Relaxed structures from a DFT study of C on N's site next to interstitial O in Si3N4 (P63/m)

They can include metastable forms and reference structures, such as a clean host or a free molecule. Learned potentials proposed many of the starting structures, and made any amorphous part.

A periodic cell (CN95OSi72, charge -1), relaxed in DD-r2SCAN (24.8% exact exchange):
169
Lattice="0 -13.1054 0 11.3496 -6.5527 0 -3.7832 6.5527 11.5686" pbc="T T T"
N 8.56 -15.242 0.715
Si 5.359 -14.617 0.724
Si 9.975 -14.251 0.722
N 5.186 -12.899 0.719
N 8.933 -11.166 0.727
N 1.358 -11.137 0.723
Si -0.218 -10.403 0.699
Si 7.365 -10.448 0.725
N 0.011 -8.707 0.672
N 4.799 -8.71 0.725
N 7.57 -8.74 0.72
Si 1.592 -8.062 0.722
Si 9.156 -8.063 0.721
Si 6.201 -7.702 0.722
N 1.419 -6.348 0.73
N 8.956 -6.35 0.667
N 5.133 -4.604 0.721
Si 3.562 -3.892 0.734
N 1.015 -2.173 0.723
N 3.776 -2.184 0.728
Si 2.402 -1.147 0.727
N 10.231 -17.349 2.064
N 9.977 -8.581 2.147
Si 8.921 -5.347 2.079
N 7.521 -4.353 2.142
Si 7.767 -15.756 2.167
N 6.182 -15.062 2.168
N 2.383 -13.308 2.167
N 9.962 -13.336 2.18
Si 5.161 -11.954 2.165
Si 2.203 -11.586 2.171
Si 9.772 -11.623 2.174
N 3.794 -10.92 2.156
N 6.558 -10.939 2.169
Si 3.986 -9.211 2.168
N 2.41 -8.526 2.166
N 6.186 -6.756 2.174
Si 1.377 -5.435 2.189
Si 5.961 -5.039 2.17
N 0.006 -4.397 2.172
N 2.761 -4.395 2.179
Si 0.215 -2.688 2.168
N 8.543 -15.254 3.615
Si 5.355 -14.614 3.614
Si 10.011 -14.337 3.615
N 5.186 -12.896 3.61
N 8.936 -11.16 3.614
N 1.433 -11.099 3.615
Si -0.284 -10.795 3.615
Si 7.368 -10.444 3.611
N -0.024 -8.863 3.615
N 4.795 -8.716 3.616
N 7.575 -8.73 3.612
Si 1.52 -8.156 3.618
Si 9.186 -8.103 3.615
Si 6.192 -7.709 3.615
N 1.394 -6.4 3.621
C 9.326 -6.27 3.615
N 5.128 -4.601 3.617
Si 3.557 -3.884 3.621
N 1.025 -2.208 3.616
N 3.77 -2.178 3.618
Si 2.385 -1.144 3.616
O -0.575 0.483 3.615
Si 5.161 -11.953 5.054
Si 2.203 -11.586 5.059
N 3.794 -10.919 5.07
N 6.559 -10.938 5.052
Si 3.986 -9.211 5.063
N 2.41 -8.525 5.07
N -1.388 -6.784 5.051
N 6.186 -6.756 5.055
Si 1.377 -5.435 5.054
Si -1.577 -5.07 5.054
Si 5.96 -5.039 5.064
N 0.007 -4.397 5.061
N 2.761 -4.396 5.064
N 7.52 -4.353 5.091
Si 0.215 -2.688 5.064
Si 7.767 -2.65 5.063
N -1.371 -2.028 5.082
N 6.181 -1.958 5.06
N 2.383 -0.202 5.065
Si 8.921 -5.347 5.151
N -1.119 2.31 5.165
N 8.559 -15.241 6.515
N 5.186 -12.9 6.498
N 8.936 -11.165 6.5
N 1.357 -11.137 6.507
Si -0.218 -10.404 6.53
Si 7.367 -10.447 6.495
N 4.799 -8.708 6.506
N 7.572 -8.739 6.502
Si 1.591 -8.061 6.514
Si 9.158 -8.063 6.508
Si -1.376 -7.699 6.509
Si 6.203 -7.701 6.507
N 1.42 -6.347 6.516
N 5.131 -4.604 6.514
Si 3.56 -3.893 6.51
N 1.017 -2.176 6.509
N 3.775 -2.185 6.511
Si 5.358 -1.512 6.504
Si 2.402 -1.147 6.505
N 0.01 -8.707 6.558
N 8.956 -6.349 6.562
Si 5.157 -11.95 7.935
N 3.781 -10.917 7.948
N 6.554 -10.936 7.936
Si 2.192 1.518 7.949
Si 3.996 -9.209 7.953
N 2.421 -8.509 7.962
N -1.402 -6.753 7.959
N 6.165 -6.754 7.952
Si 1.374 -5.402 7.954
Si -1.583 -5.042 7.951
Si 5.982 -5.038 7.955
N 0 -4.368 7.953
N 2.763 -4.381 7.961
N 7.565 -4.362 7.967
Si 0.21 -2.662 7.954
Si 7.771 -2.653 7.955
N -1.364 -1.959 7.959
N 6.187 -1.965 7.95
N 2.376 -0.201 7.953
Si -2.403 1.158 7.988
N -1.014 2.182 7.983
Si 7.36 -10.437 9.38
N -0.001 -8.73 9.418
N 4.799 -8.712 9.398
N 7.571 -8.73 9.38
Si 1.582 -8.061 9.402
Si -1.376 -7.697 9.403
Si 6.196 -7.698 9.398
N 1.402 -6.344 9.401
N -2.413 -4.586 9.394
N 5.149 -4.589 9.401
Si 3.572 -3.887 9.402
N 1.017 -2.166 9.4
N 3.781 -2.179 9.401
Si -2.195 -1.507 9.402
Si 5.365 -1.508 9.395
Si 2.407 -1.144 9.398
N -2.379 0.208 9.425
N 5.186 0.208 9.373
N 1.368 1.965 9.404
Si -0.209 2.669 9.417
N -2.775 4.396 9.401
Si 5.165 -11.948 10.811
N 3.784 -10.915 10.835
N 6.554 -10.924 10.813
Si 3.99 -9.205 10.844
N 2.408 -8.514 10.846
N -1.407 -6.753 10.849
N 6.165 -6.753 10.84
Si 1.372 -5.4 10.846
Si -1.592 -5.035 10.849
Si 5.982 -5.042 10.847
N -0.002 -4.366 10.844
N 2.769 -4.384 10.848
Si 0.213 -2.659 10.847
Si 7.774 -2.66 10.846
N -1.359 -1.957 10.843
N 6.197 -1.961 10.837
N 2.381 -0.202 10.845
Si 2.201 1.515 10.847
N 7.564 -4.367 10.851
Si -2.409 1.153 10.864
N -1.02 2.174 10.856

A periodic cell (CN95OSi72, charge +1), relaxed in r2SCAN:
169
Lattice="0 -13.173 0 11.4081 -6.5865 0 -3.8027 6.5865 11.6245" pbc="T T T"
N 8.623 -15.354 0.723
Si 5.402 -14.697 0.724
Si 10.027 -14.343 0.707
N 5.202 -12.974 0.723
N 1.366 -11.21 0.719
N 8.993 -11.188 0.744
Si -0.211 -10.497 0.708
N -0.006 -8.788 0.683
N 4.806 -8.803 0.731
Si 1.575 -8.112 0.702
Si 9.22 -8.087 0.736
Si 6.159 -7.725 0.748
N 1.424 -6.389 0.718
N 9 -6.37 0.73
N 5.19 -4.503 0.688
Si 3.579 -3.881 0.71
N 1.081 -2.223 0.696
N 3.807 -2.175 0.731
Si 2.432 -1.147 0.715
Si 7.4 -10.492 0.751
N 7.599 -8.75 0.872
Si 3.939 -9.302 2.149
N 10.192 -8.497 2.122
N 5.867 -6.679 2.117
Si 5.979 -4.955 2.149
N 10.389 -17.557 2.164
Si 7.824 -15.842 2.179
N 6.238 -15.143 2.182
N 2.369 -13.388 2.178
N 10.029 -13.411 2.161
Si 5.157 -12.044 2.176
Si 2.182 -11.672 2.176
Si 9.859 -11.698 2.165
N 6.585 -11.05 2.181
N 3.78 -11.007 2.18
N 2.379 -8.585 2.156
Si 1.415 -5.457 2.177
Si 9.005 -5.412 2.173
N 0.031 -4.421 2.178
N 2.798 -4.41 2.175
N 7.607 -4.395 2.187
Si 0.305 -2.724 2.151
N 8.625 -15.346 3.634
Si 5.402 -14.7 3.636
Si 10.031 -14.337 3.632
N 5.202 -12.978 3.635
N 9.026 -11.352 3.634
N 1.357 -11.218 3.631
Si 7.436 -10.742 3.633
Si -0.216 -10.497 3.63
C 7.954 -8.938 3.629
N -0.005 -8.789 3.629
N 4.639 -8.753 3.633
Si 1.581 -8.126 3.633
O 7.144 -8.004 3.641
Si 9.562 -8.015 3.63
Si 5.633 -7.408 3.636
N 1.454 -6.399 3.635
N 9.142 -6.351 3.63
N 5.18 -4.535 3.635
Si 3.576 -3.884 3.636
N 1.066 -2.225 3.634
N 3.806 -2.18 3.637
Si 2.428 -1.152 3.635
Si 5.158 -12.044 5.093
Si 2.183 -11.672 5.087
N 3.781 -11.007 5.085
N 6.585 -11.05 5.087
Si 3.94 -9.303 5.118
N 2.38 -8.585 5.108
N -1.38 -6.823 5.101
Si 1.415 -5.456 5.094
Si 9.004 -5.412 5.087
Si -1.549 -5.111 5.103
Si 5.978 -4.954 5.122
N 0.03 -4.421 5.091
N 2.798 -4.409 5.099
N 7.606 -4.395 5.079
Si 0.303 -2.723 5.115
Si 7.824 -2.67 5.088
N 6.237 -1.971 5.091
N -1.219 -1.912 5.139
N 2.37 -0.216 5.092
N -1.02 2.201 5.093
N 5.862 -6.677 5.155
N 7.597 -8.75 6.398
N 8.62 -15.353 6.543
N 5.203 -12.975 6.546
N 1.367 -11.213 6.542
N 8.994 -11.186 6.524
Si -0.211 -10.498 6.549
Si 7.4 -10.492 6.518
N 4.808 -8.806 6.536
Si 9.218 -8.088 6.526
Si 6.158 -7.725 6.522
N 8.996 -6.372 6.529
Si 5.402 -1.523 6.549
N -0.006 -8.788 6.569
Si 1.576 -8.111 6.563
Si -1.382 -7.757 6.554
N 1.427 -6.386 6.553
N 5.189 -4.502 6.584
Si 3.579 -3.879 6.564
N 1.079 -2.221 6.57
N 3.807 -2.174 6.55
Si 2.431 -1.147 6.557
Si 5.186 -12.015 7.989
N 3.8 -10.985 7.994
N 6.59 -10.983 7.97
Si 4.005 -9.273 8.003
N 2.426 -8.563 8.003
N -1.416 -6.789 7.993
N 6.171 -6.784 7.976
Si 1.385 -5.429 8.002
Si -1.593 -5.065 7.991
Si 6.007 -5.047 8.005
N -0.002 -4.394 7.995
N 2.782 -4.401 8.012
N 7.603 -4.389 7.998
Si 0.217 -2.681 7.999
Si 7.813 -2.673 7.996
N -1.374 -1.968 7.978
N 6.234 -1.96 8.004
N 2.389 -0.204 8.007
Si -2.427 1.159 7.993
Si 2.207 1.518 7.994
N -1.023 2.172 7.994
Si 7.392 -10.493 9.43
N 4.824 -8.766 9.443
N 7.601 -8.775 9.397
Si -1.384 -7.74 9.445
Si 6.216 -7.736 9.432
N -2.432 -4.609 9.438
Si -2.212 -1.517 9.431
N -2.399 0.205 9.44
N 5.215 0.212 9.444
N 1.372 1.975 9.439
Si -0.213 2.678 9.443
N -2.784 4.41 9.442
N -0.001 -8.778 9.453
Si 1.592 -8.102 9.453
N 1.417 -6.375 9.453
N 5.174 -4.61 9.46
Si 3.592 -3.904 9.464
N 1.016 -2.176 9.452
N 3.802 -2.185 9.488
Si 5.398 -1.511 9.453
Si 2.414 -1.15 9.461
Si 5.181 -12.01 10.892
N 3.802 -10.975 10.894
N 6.584 -10.995 10.883
Si 4.012 -9.259 10.895
N 2.437 -8.545 10.898
N -1.417 -6.787 10.892
N 6.189 -6.792 10.89
Si 1.384 -5.428 10.904
Si -1.598 -5.067 10.891
Si 6.013 -5.066 10.903
N -0.004 -4.397 10.895
N 2.786 -4.392 10.923
N 7.603 -4.396 10.899
Si 0.2 -2.685 10.89
Si 7.823 -2.682 10.892
N -1.382 -1.979 10.882
N 6.232 -1.967 10.908
N 2.373 -0.199 10.918
Si -2.42 1.154 10.893
Si 2.206 1.539 10.891
N -1.021 2.175 10.892

A periodic cell (CN95OSi72, net moment 1 μB), relaxed in r2SCAN:
169
Lattice="0 -13.173 0 11.4081 -6.5865 0 -3.8027 6.5865 11.6245" pbc="T T T"
N 8.617 -15.337 0.724
Si 5.387 -14.693 0.724
Si 10.026 -14.322 0.723
N 5.2 -12.971 0.72
N 1.37 -11.196 0.725
N 8.976 -11.217 0.724
Si -0.203 -10.467 0.707
Si 7.395 -10.507 0.725
N 0.008 -8.759 0.702
N 4.822 -8.758 0.73
N 7.605 -8.787 0.726
Si 1.6 -8.099 0.723
Si 9.2 -8.117 0.729
Si 6.23 -7.745 0.726
N 1.423 -6.378 0.728
N 9.032 -6.379 0.708
N 5.174 -4.624 0.728
Si 3.59 -3.912 0.732
N 1.015 -2.179 0.729
N 3.797 -2.196 0.732
Si 2.414 -1.153 0.732
N 10.365 -17.488 2.143
Si 8.996 -5.361 2.111
Si 7.809 -15.828 2.18
N 6.221 -15.139 2.179
N 2.377 -13.376 2.184
N 9.998 -13.384 2.18
Si 5.171 -12.026 2.174
Si 9.819 -11.661 2.176
Si 2.202 -11.647 2.183
N 3.799 -10.979 2.174
N 6.582 -11.02 2.171
Si 4.006 -9.264 2.177
N 10.01 -8.665 2.158
N 2.426 -8.558 2.176
N 6.227 -6.796 2.188
Si 1.391 -5.445 2.186
Si 6.004 -5.072 2.181
N 0.008 -4.417 2.18
N 2.787 -4.416 2.183
N 7.589 -4.381 2.177
Si 0.217 -2.704 2.179
N 8.613 -15.337 3.633
Si 5.383 -14.69 3.632
Si 10.031 -14.333 3.633
N 5.199 -12.968 3.63
N 1.395 -11.154 3.634
N 8.977 -11.215 3.632
Si -0.218 -10.514 3.633
Si 7.378 -10.544 3.63
N -0.002 -8.786 3.633
N 4.805 -8.76 3.633
N 7.568 -8.829 3.631
Si 9.18 -8.255 3.632
Si 1.587 -8.12 3.634
Si 6.213 -7.76 3.632
N 1.423 -6.394 3.635
C 9.347 -6.414 3.633
N 5.171 -4.622 3.633
Si 3.585 -3.908 3.635
N 1.033 -2.226 3.633
N 3.794 -2.193 3.634
Si 2.401 -1.16 3.634
O -0.685 0.155 3.631
Si 5.171 -12.026 5.086
Si 2.202 -11.647 5.084
N 3.799 -10.979 5.091
N 6.582 -11.02 5.089
Si 4.006 -9.263 5.089
N 2.426 -8.558 5.092
N -1.41 -6.798 5.086
N 6.228 -6.795 5.076
Si 1.391 -5.445 5.085
Si -1.589 -5.074 5.088
Si 6.004 -5.072 5.086
N 0.008 -4.417 5.087
N 2.787 -4.416 5.088
N 7.589 -4.38 5.09
Si 0.217 -2.704 5.088
Si 7.809 -2.655 5.086
N -1.397 -2.077 5.106
N 6.221 -1.966 5.085
N 2.377 -0.203 5.083
N -1.043 2.272 5.124
Si 8.996 -5.36 5.156
N 8.616 -15.337 6.542
N 5.2 -12.972 6.539
N 1.371 -11.196 6.543
N 8.976 -11.216 6.54
Si 7.397 -10.506 6.534
N 4.822 -8.757 6.536
N 7.606 -8.786 6.535
Si 1.599 -8.098 6.546
Si 9.201 -8.116 6.536
Si -1.383 -7.735 6.543
Si 6.23 -7.745 6.538
N 1.423 -6.378 6.544
N 5.173 -4.624 6.539
Si 3.589 -3.913 6.54
N 1.016 -2.18 6.538
N 3.796 -2.196 6.538
Si 5.386 -1.521 6.54
Si 2.414 -1.154 6.536
Si -0.203 -10.467 6.559
N 0.008 -8.759 6.564
N 9.033 -6.379 6.559
Si 5.182 -12.017 7.985
N 3.802 -10.975 7.992
N 6.585 -10.997 7.986
Si 4.015 -9.259 7.992
N 2.433 -8.555 7.997
N -1.41 -6.79 7.998
N 6.201 -6.792 7.988
Si 1.382 -5.429 7.993
Si -1.592 -5.067 7.993
Si 6.016 -5.067 7.992
N -0.001 -4.39 7.992
N 2.783 -4.408 7.994
N 7.609 -4.391 7.991
Si 0.209 -2.674 7.992
Si 7.814 -2.671 7.994
N -1.374 -1.968 7.995
N 6.226 -1.975 7.99
N 2.389 -0.204 7.991
Si -2.412 1.158 8.013
Si 2.209 1.521 7.992
N -1.017 2.188 8.005
Si 7.397 -10.494 9.434
N 4.824 -8.76 9.445
N 7.608 -8.779 9.436
Si 1.592 -8.104 9.446
Si -1.382 -7.739 9.45
Si 6.227 -7.74 9.442
N 1.409 -6.38 9.444
N -2.428 -4.614 9.444
N 5.178 -4.615 9.442
Si 3.592 -3.911 9.445
N 1.02 -2.175 9.445
N 3.802 -2.194 9.445
Si -2.208 -1.518 9.446
Si 5.393 -1.52 9.443
Si 2.421 -1.154 9.444
N 5.214 0.205 9.434
N 1.377 1.972 9.449
N -2.786 4.413 9.446
N 0.001 -8.778 9.455
N -2.39 0.207 9.457
Si -0.207 2.68 9.456
Si 5.193 -12.016 10.879
N 3.807 -10.977 10.9
N 6.588 -10.985 10.886
Si 4.013 -9.257 10.897
N 2.425 -8.559 10.899
N -1.415 -6.79 10.903
N 6.197 -6.79 10.892
Si 1.378 -5.431 10.896
Si -1.594 -5.065 10.899
Si 6.013 -5.067 10.896
N -0.001 -4.389 10.898
N 2.782 -4.412 10.897
N 7.604 -4.39 10.899
Si 0.213 -2.673 10.898
Si 7.813 -2.673 10.899
N -1.369 -1.969 10.896
N 6.229 -1.97 10.894
N 2.398 -0.206 10.9
Si -2.42 1.159 10.907
Si 2.214 1.519 10.9
N -1.019 2.18 10.904

A periodic cell (CN95OSi72, charge -1), relaxed in r2SCAN:
169
Lattice="0 -13.173 0 11.4081 -6.5865 0 -3.8027 6.5865 11.6245" pbc="T T T"
N 8.604 -15.319 0.719
Si 5.387 -14.692 0.727
Si 10.026 -14.324 0.726
N 5.213 -12.966 0.723
N 1.364 -11.195 0.727
N 8.979 -11.223 0.73
Si -0.219 -10.457 0.703
Si 7.402 -10.502 0.728
N 0.011 -8.752 0.676
N 4.824 -8.754 0.729
N 7.609 -8.786 0.724
Si 1.6 -8.103 0.726
Si 9.203 -8.105 0.725
Si 6.233 -7.742 0.726
N 1.427 -6.381 0.733
N 9.004 -6.383 0.67
N 5.159 -4.628 0.724
Si 3.581 -3.912 0.738
N 1.02 -2.183 0.726
N 3.796 -2.196 0.732
Si 2.415 -1.153 0.731
N 10.283 -17.437 2.074
Si 8.967 -5.377 2.09
Si 7.808 -15.837 2.178
N 6.214 -15.14 2.178
N 2.395 -13.376 2.178
N 10.012 -13.404 2.19
Si 5.187 -12.016 2.176
Si 9.822 -11.682 2.184
Si 2.214 -11.646 2.181
N 3.813 -10.976 2.167
N 6.592 -10.996 2.179
Si 4.007 -9.259 2.179
N 2.423 -8.569 2.176
N 10.028 -8.626 2.158
N 6.218 -6.79 2.185
Si 1.384 -5.462 2.2
Si 5.992 -5.065 2.181
N 0.006 -4.419 2.183
N 2.776 -4.419 2.189
N 7.56 -4.376 2.152
Si 0.215 -2.701 2.178
N 8.587 -15.332 3.633
Si 5.383 -14.69 3.631
Si 10.063 -14.409 3.633
N 5.213 -12.963 3.627
N 1.441 -11.155 3.633
N 8.982 -11.218 3.631
Si -0.284 -10.847 3.632
Si 7.406 -10.499 3.628
N -0.024 -8.907 3.633
N 4.82 -8.76 3.633
N 7.613 -8.776 3.63
Si 1.528 -8.197 3.635
Si 9.232 -8.145 3.632
Si 6.224 -7.749 3.632
N 1.403 -6.432 3.639
C 9.371 -6.304 3.632
N 5.154 -4.625 3.635
Si 3.575 -3.904 3.638
N 1.03 -2.218 3.633
N 3.789 -2.189 3.636
Si 2.397 -1.15 3.634
O -0.571 0.48 3.632
Si 5.188 -12.015 5.078
Si 2.214 -11.646 5.084
N 3.813 -10.976 5.094
N 6.592 -10.996 5.077
Si 4.007 -9.258 5.087
N 2.423 -8.569 5.095
N -1.396 -6.818 5.075
N 6.218 -6.79 5.08
Si 1.384 -5.463 5.078
Si -1.586 -5.096 5.079
Si 5.991 -5.065 5.089
N 0.007 -4.419 5.086
N 2.776 -4.419 5.088
N 7.56 -4.376 5.116
Si 0.216 -2.701 5.088
Si 7.807 -2.664 5.087
N -1.378 -2.038 5.106
N 6.213 -1.968 5.084
N 2.395 -0.203 5.09
Si 8.967 -5.377 5.175
N -1.126 2.322 5.19
N 8.603 -15.318 6.547
N 5.213 -12.967 6.529
N 1.363 -11.195 6.538
N 8.981 -11.222 6.532
Si 7.405 -10.501 6.526
N 4.823 -8.752 6.537
N 7.611 -8.784 6.533
Si 1.599 -8.103 6.545
Si 9.205 -8.104 6.539
Si -1.383 -7.738 6.54
Si 6.235 -7.741 6.538
N 1.428 -6.38 6.547
N 5.157 -4.628 6.546
Si 3.579 -3.913 6.541
N 1.022 -2.186 6.54
N 3.795 -2.197 6.543
Si 5.386 -1.52 6.535
Si 2.415 -1.153 6.536
Si -0.22 -10.458 6.561
N 0.01 -8.752 6.589
N 9.004 -6.383 6.594
Si 5.184 -12.012 7.973
N 3.801 -10.973 7.986
N 6.587 -10.993 7.974
Si 4.016 -9.256 7.991
N 2.434 -8.553 8.001
N -1.41 -6.788 7.998
N 6.197 -6.788 7.99
Si 1.381 -5.43 7.992
Si -1.591 -5.068 7.99
Si 6.013 -5.064 7.993
N 0 -4.391 7.992
N 2.778 -4.404 8
N 7.605 -4.385 8.005
Si 0.211 -2.675 7.993
Si 7.811 -2.666 7.993
N -1.37 -1.969 7.998
N 6.219 -1.975 7.989
N 2.388 -0.202 7.991
Si -2.415 1.163 8.026
Si 2.203 1.526 7.987
N -1.019 2.193 8.022
Si 7.398 -10.491 9.425
N 4.823 -8.756 9.443
N 7.61 -8.775 9.425
Si 1.59 -8.103 9.447
Si -1.384 -7.736 9.449
Si 6.228 -7.737 9.443
N 1.409 -6.377 9.446
N -2.426 -4.61 9.44
N 5.175 -4.613 9.447
Si 3.591 -3.907 9.448
N 1.022 -2.176 9.445
N 3.8 -2.19 9.447
Si -2.206 -1.515 9.448
Si 5.392 -1.516 9.44
Si 2.42 -1.15 9.444
N 5.213 0.209 9.418
N 1.375 1.974 9.449
N -2.789 4.419 9.447
N -0.001 -8.775 9.463
N -2.39 0.209 9.47
Si -0.21 2.682 9.463
Si 5.192 -12.01 10.864
N 3.804 -10.971 10.888
N 6.587 -10.981 10.865
Si 4.011 -9.252 10.896
N 2.42 -8.558 10.898
N -1.415 -6.787 10.902
N 6.196 -6.788 10.892
Si 1.379 -5.428 10.898
Si -1.601 -5.061 10.902
Si 6.013 -5.068 10.899
N -0.002 -4.388 10.897
N 2.783 -4.408 10.9
N 7.603 -4.389 10.904
Si 0.214 -2.672 10.899
Si 7.814 -2.673 10.899
N -1.366 -1.967 10.896
N 6.229 -1.971 10.889
N 2.393 -0.203 10.898
Si -2.421 1.159 10.917
Si 2.212 1.523 10.9
N -1.025 2.185 10.909
